Relaxed surfaces of Fe3AlSi2 (P4/mmm)

Miller indices refer to the conventional cell with roughly a = 2.8 Å, c = 8.4 Å. A slab's termination, or an adsorbate's site, needn't be the most stable one. Unless it was free, the lattice is the bulk crystal's, which may come from another functional.

A (103) slab (6 Al, 18 Fe and 12 Si atoms), relaxed in r2SCAN:
36
Lattice="2.7582 0 0 0 11.728 0 0 0 24.0692" pbc="T T F"
Al 1.379 3.919 7.032
Fe 0 1.84 7.054
Fe 0 5.999 7.211
Si 1.379 7.857 7.193
Fe 0 9.749 7.22
Si 1.379 11.696 7.17
Al 1.379 1.975 9.055
Fe 0 4.018 9.146
Si 1.379 5.889 9.082
Si 1.379 9.789 9.122
Fe 0 11.672 9.064
Fe 0 7.818 9.167
Si 1.379 3.942 11.036
Fe 0 9.718 10.994
Al 1.379 0.033 11.059
Fe 0 2.073 11.103
Fe 0 5.879 11.061
Si 1.379 7.837 11.095
Si 1.379 1.998 12.974
Fe 0 3.955 13.008
Si 1.379 5.893 13.033
Fe 0 7.761 12.966
Al 1.379 9.801 13.01
Fe 0 0.116 13.075
Si 1.379 0.045 14.947
Fe 0 2.016 14.902
Fe 0 5.817 14.923
Si 1.379 3.945 14.987
Al 1.379 7.859 15.014
Fe 0 9.89 15.005
Fe 0 0.085 16.849
Si 1.379 1.977 16.876
Fe 0 3.836 16.858
Si 1.379 9.866 16.9
Al 1.379 5.915 17.037
Fe 0 7.994 17.015

A (102) slab (10 Al, 30 Fe and 20 Si atoms), relaxed in r2SCAN:
60
Lattice="2.7582 0 0 0 19.9508 0 0 0 25.6303" pbc="T T F"
Al 1.379 2.498 7.038
Fe 0 0.581 7.397
Fe 0 10.616 7.449
Si 1.379 8.822 7.893
Si 1.379 18.742 7.88
Fe 0 6.92 8.292
Fe 0 16.852 8.29
Si 1.379 5.068 8.604
Si 1.379 14.987 8.634
Fe 0 3.219 8.923
Fe 0 13.15 8.953
Al 1.379 1.144 9.342
Al 1.379 11.146 9.344
Fe 0 9.149 9.741
Fe 0 19.105 9.739
Si 1.379 17.275 10.149
Si 1.379 7.314 10.157
Fe 0 5.372 10.545
Fe 0 15.347 10.557
Si 1.379 13.461 10.847
Si 1.379 3.487 10.861
Fe 0 1.672 11.302
Fe 0 11.649 11.314
Al 1.379 9.634 11.674
Al 1.379 19.601 11.67
Fe 0 7.601 12.004
Fe 0 17.572 12
Si 1.379 5.78 12.461
Si 1.379 15.752 12.463
Fe 0 3.874 12.815
Fe 0 13.85 12.815
Si 1.379 1.969 13.169
Si 1.379 11.948 13.167
Fe 0 0.148 13.627
Fe 0 10.127 13.63
Al 1.379 8.098 13.96
Al 1.379 18.065 13.956
Fe 0 6.077 14.329
Fe 0 16.05 14.317
Si 1.379 4.262 14.77
Si 1.379 14.238 14.783
Fe 0 2.377 15.086
Fe 0 12.352 15.073
Si 1.379 0.434 15.473
Si 1.379 10.424 15.482
Fe 0 8.594 15.891
Fe 0 18.551 15.889
Al 1.379 6.604 16.288
Al 1.379 16.554 16.287
Fe 0 4.53 16.708
Fe 0 14.55 16.677
Si 1.379 2.681 17.027
Si 1.379 12.712 16.996
Fe 0 0.829 17.338
Fe 0 10.847 17.34
Si 1.379 18.878 17.737
Si 1.379 8.957 17.751
Fe 0 7.168 18.233
Fe 0 17.084 18.181
Al 1.379 5.251 18.592

A (111) slab (12 Al, 36 Fe and 24 Si atoms), relaxed in r2SCAN:
72
Lattice="3.9006 0 0 0 17.0742 0 0 0 25.5324" pbc="T T F"
Al 0 3.591 7.093
Fe 1.95 5.12 7.439
Fe 0 13.828 7.52
Si 0 6.336 7.733
Si 1.95 14.993 7.693
Fe 1.95 7.627 8.12
Fe 0 16.226 8.154
Si 1.95 0.468 8.287
Si 0 8.948 8.329
Fe 0 1.64 8.642
Fe 1.95 10.204 8.577
Al 1.95 3.129 8.886
Al 0 11.709 8.856
Fe 1.95 13.156 9.203
Fe 0 4.579 9.326
Si 1.95 5.833 9.626
Si 0 14.412 9.674
Fe 0 7.183 9.982
Fe 1.95 15.749 9.983
Si 1.95 8.555 10.236
Si 0 0.017 10.319
Fe 1.95 1.268 10.547
Fe 0 9.807 10.506
Al 1.95 11.252 10.784
Al 0 2.698 10.871
Fe 1.95 4.146 11.212
Fe 0 12.689 11.174
Si 1.95 13.928 11.447
Si 0 5.385 11.512
Fe 1.95 6.751 11.828
Fe 0 15.29 11.846
Si 0 8.119 12.135
Si 1.95 16.66 12.162
Fe 1.95 9.361 12.403
Fe 0 0.816 12.481
Al 0 10.8 12.743
Al 1.95 2.265 12.789
Fe 0 3.703 13.129
Fe 1.95 12.248 13.052
Si 1.95 4.945 13.398
Si 0 13.478 13.371
Fe 0 6.314 13.704
Fe 1.95 14.849 13.686
Si 1.95 7.679 14.02
Si 0 16.211 14.085
Fe 0 8.918 14.32
Fe 1.95 0.375 14.359
Al 0 1.812 14.748
Al 1.95 10.366 14.661
Fe 1.95 3.257 15.026
Fe 0 11.796 14.985
Si 1.95 13.047 15.213
Si 0 4.509 15.297
Fe 0 14.389 15.549
Fe 1.95 5.882 15.55
Si 0 7.231 15.906
Si 1.95 15.726 15.858
Fe 1.95 8.485 16.206
Fe 0 16.982 16.33
Al 0 9.935 16.646
Al 1.95 1.355 16.677
Fe 1.95 11.425 16.89
Fe 0 2.86 16.955
Si 1.95 4.116 17.204
Si 0 12.596 17.245
Fe 0 5.437 17.412
Fe 1.95 13.912 17.379
Si 1.95 6.729 17.8
Si 0 15.146 17.84
Fe 1.95 16.311 18.012
Fe 0 7.944 18.094
Al 1.95 9.473 18.44
